Relaxed structures from a DFT study of a free-standing (111) film of 5 cation layers cut from polar orthorhombic (Pca21) HfO2; polar axis c, at +1.5% biaxial strain, bare

They can include metastable forms, forms that only their symmetry keeps from distorting, and reference structures, such as a clean host or a free molecule. Many lattices were held, and may come from another functional. Learned potentials proposed many of the starting structures, and made any amorphous part.

A bulk crystal (4 Hf and 8 O atoms), relaxed in r2SCAN+rVV10 with the lattice of the film's plane held:
12
Lattice="7.2151 0 0 3.5907 6.4138 0 3.5951 2.0261 2.9029" pbc="T T T"
O 4.764 2.697 0.5
O 1.669 2.1 0.555
O 7.345 5.299 0.889
Hf 3.546 1.119 1.31
Hf 5.467 4.39 1.386
Hf 8.961 4.039 1.489
O 10.674 5.164 1.568
Hf 10.887 7.315 1.596
O 7.08 2.954 2.107
O 5.536 6.475 2.222
O 8.868 7.196 2.33
O 10.174 2.694 2.615

A film (20 Hf and 40 O atoms), relaxed in r2SCAN+rVV10:
60
Lattice="7.2151 0 0 3.5907 6.4138 0 0 0 27.7" pbc="T T F"
O 1.014 0.013 7.008
O 3.588 2.32 7.124
O 8.806 5.783 7.107
O 6.996 2.551 7.62
Hf 5.183 1.37 7.949
Hf 1.825 1.602 7.906
Hf 3.479 5.072 7.964
Hf 7.336 4.594 8.162
O 3.406 0.216 8.667
O 9.139 3.697 8.671
O 5.272 4.401 8.696
O 6.539 0.145 9.146
O 4.729 2.033 9.835
O 1.597 1.448 9.928
O 7.324 4.566 10.213
Hf 3.532 0.458 10.77
Hf 5.427 3.719 10.79
O 3.449 4.51 10.777
Hf 8.96 3.362 10.914
Hf 7.275 0.266 11.068
O 7.042 2.295 11.535
O 5.515 5.792 11.551
O 5.266 0.062 11.673
O 2.984 2.057 11.957
O 5.207 3.507 12.828
O 8.379 4.057 12.765
O 7.312 0.19 13.17
Hf 7.116 2.507 13.695
Hf 9.033 5.747 13.747
O 3.444 0.103 13.752
Hf 5.322 5.403 13.843
Hf 3.656 2.274 13.924
O 5.497 1.42 14.442
O 3.418 4.303 14.44
O 1.655 2.065 14.544
O 6.581 4.094 14.89
O 4.738 6.046 15.7
O 8.838 5.523 15.775
O 3.699 2.253 16.054
Hf 1.836 1.341 16.61
O 7.038 2.126 16.616
Hf 3.49 4.499 16.585
Hf 5.307 1.046 16.786
Hf 7.265 4.327 16.877
O 7.008 6.353 17.327
O 9.095 3.422 17.381
O 5.256 4.075 17.497
O 10.166 6.098 17.811
O 1.543 1.116 18.592
O 4.73 1.704 18.609
O 7.3 4.309 18.993
Hf 5.412 3.487 19.494
Hf 3.478 0.172 19.61
Hf 1.655 2.879 19.596
O 3.376 4.112 19.583
Hf 10.677 6.326 19.747
O 6.958 2.091 20.219
O 5.352 5.481 20.255
O 8.83 6.111 20.432
O 2.833 1.707 20.692

A film (20 Hf and 40 O atoms), relaxed in r2SCAN+rVV10:
60
Lattice="7.2151 0 0 3.5907 6.4138 0 0 0 27.8" pbc="T T F"
O 8.901 5.213 7.001
O 4.722 6.284 7.211
O 3.56 2.473 7.271
O 7.154 2.5 7.665
Hf 1.856 1.542 7.998
Hf 3.398 4.988 7.992
Hf 5.211 1.838 8.249
Hf 7.438 4.541 8.229
O 3.583 0.241 8.674
O 5.32 4.014 8.674
O 9.141 3.631 8.955
O 6.408 0.158 9.146
O 1.598 1.322 10.002
O 4.644 2.07 10.125
O 7.289 4.621 10.321
Hf 3.522 0.393 10.823
O 3.458 4.53 10.868
Hf 8.948 3.305 11.042
Hf 5.446 3.773 10.961
Hf 7.215 0.231 11.118
O 7.04 2.295 11.59
O 5.491 5.789 11.681
O 5.239 0.057 11.786
O 2.914 2.008 12.083
O 5.192 3.477 12.946
O 8.341 4.053 12.873
O 7.288 0.19 13.245
Hf 7.097 2.484 13.792
O 3.421 0.085 13.897
Hf 9.017 5.737 13.852
Hf 3.627 2.244 14.029
Hf 5.294 5.399 13.96
O 3.394 4.288 14.533
O 5.479 1.402 14.552
O 1.625 2.056 14.661
O 6.548 4.068 14.996
O 4.697 6.038 15.802
O 8.815 5.5 15.88
O 3.674 2.24 16.158
Hf 1.811 1.326 16.721
O 7.01 2.109 16.736
Hf 3.46 4.478 16.686
Hf 5.281 1.026 16.89
Hf 7.237 4.306 16.98
O 6.977 6.334 17.425
O 9.069 3.403 17.488
O 5.226 4.063 17.601
O 10.137 6.078 17.916
O 1.518 1.097 18.7
O 4.697 1.687 18.711
O 7.272 4.293 19.097
Hf 5.383 3.47 19.595
Hf 3.449 0.155 19.715
Hf 1.627 2.862 19.703
O 3.347 4.094 19.689
Hf 10.649 6.306 19.851
O 6.928 2.073 20.32
O 5.324 5.462 20.359
O 8.801 6.094 20.536
O 2.804 1.688 20.799
